Relaxed surfaces of Co2GeAs3 (P21)

Miller indices refer to the conventional cell with roughly a = 5.9 Å, b = 5.9 Å, c = 6.0 Å, beta = 118.0°. A slab's termination, or an adsorbate's site, needn't be the most stable one. Unless it was free, the lattice is the bulk crystal's, which may come from another functional.

A (100) slab (12 As, 8 Co and 4 Ge atoms), relaxed in RPBE:
24
Lattice="6.0318 0 0 0 6.1039 0 0 0 22.7228" pbc="T T F"
As 5.149 1.277 7.086
Ge 3.906 4.299 7.273
Co 6.006 5.262 7.647
Co 3.067 2.148 7.742
As 2.168 0.006 7.804
As 0.839 3.06 7.766
As 5.201 6.057 9.632
As 3.845 2.94 9.742
Co 3.017 0.707 10.06
Co 6.017 3.846 10.11
Ge 0.87 1.658 10.445
As 2.175 4.691 10.524
As 5.191 4.66 12.199
Ge 3.885 1.589 12.277
Co 3.001 5.505 12.613
Co 0.001 2.54 12.662
As 0.829 0.306 12.98
As 2.185 3.294 13.091
As 5.184 3.241 14.918
As 3.854 0.186 14.956
Co 0.05 1.098 14.981
Co 2.99 4.089 15.076
Ge 0.89 5.051 15.449
As 2.133 1.969 15.637

A (100) slab with H added as an adsorbate (12 As, 8 Co, 4 Ge and 1 H atoms, net moment 0.6 μB), relaxed in RPBE with the first 12 atoms held:
25
Lattice="6.0318 0 0 0 6.1039 0 0 0 22.7228" pbc="T T F"
As 5.148 1.276 5.836
Ge 3.906 4.299 6.023
Co 6.006 5.261 6.397
Co 3.066 2.147 6.492
As 0.838 3.059 6.516
As 2.168 0.005 6.554
As 5.201 6.056 8.382
As 3.845 2.94 8.492
Co 3.017 0.707 8.811
Co 6.017 3.845 8.86
Ge 0.87 1.657 9.195
As 2.175 4.69 9.274
Ge 3.884 1.582 11.01
As 5.193 4.643 10.954
Co 3.003 5.493 11.359
Co 6.031 2.511 11.452
As 0.828 0.283 11.729
As 2.193 3.27 11.861
As 3.834 0.207 13.637
As 5.201 3.238 13.675
Co 0.042 1.109 13.792
Co 3.017 4.1 13.837
Ge 0.921 5.05 14.154
As 2.202 1.982 14.428
H 5.818 0.999 15.263

A (100) slab with H added as an adsorbate (12 As, 8 Co, 4 Ge and 1 H atoms, net moment 0.5 μB), relaxed in RPBE with the first 12 atoms held:
25
Lattice="6.0318 0 0 0 6.1039 0 0 0 22.7228" pbc="T T F"
As 5.148 1.276 5.836
Ge 3.906 4.299 6.023
Co 6.006 5.261 6.397
Co 3.066 2.147 6.492
As 0.838 3.059 6.516
As 2.168 0.005 6.554
As 5.201 6.056 8.382
As 3.845 2.94 8.492
Co 3.017 0.707 8.811
Co 6.017 3.845 8.86
Ge 0.87 1.657 9.195
As 2.175 4.69 9.274
As 5.208 4.658 10.946
Ge 3.899 1.588 11.023
Co 0.021 2.536 11.429
Co 3.01 5.51 11.364
As 0.832 0.293 11.747
As 2.2 3.32 11.811
As 3.855 0.093 13.652
As 5.18 3.144 13.718
Co 0.015 0.986 13.76
Co 2.983 3.998 13.838
Ge 0.861 4.952 14.227
As 2.136 1.825 14.471
H 2.448 1.689 15.976

A (100) slab with S added as an adsorbate (12 As, 8 Co, 4 Ge and 1 S atoms, net moment 0.3 μB), relaxed in RPBE with the first 12 atoms held:
25
Lattice="6.0318 0 0 0 6.1039 0 0 0 22.7228" pbc="T T F"
As 5.148 1.276 5.836
Ge 3.906 4.299 6.023
Co 6.006 5.261 6.397
Co 3.066 2.147 6.492
As 0.838 3.059 6.516
As 2.168 0.005 6.554
As 5.201 6.056 8.382
As 3.845 2.94 8.492
Co 3.017 0.707 8.811
Co 6.017 3.845 8.86
Ge 0.87 1.657 9.195
As 2.175 4.69 9.274
As 5.198 4.647 10.949
Ge 3.878 1.587 11.014
Co 3.001 5.492 11.358
Co 6.029 2.526 11.492
As 0.819 0.267 11.769
As 2.193 3.301 11.83
As 3.817 0.09 13.616
Co 6.026 1.088 13.741
As 5.124 3.219 13.683
Co 2.964 4.039 13.873
As 2.148 1.857 14.413
Ge 0.876 4.971 14.364
S 0.645 0.677 15.883
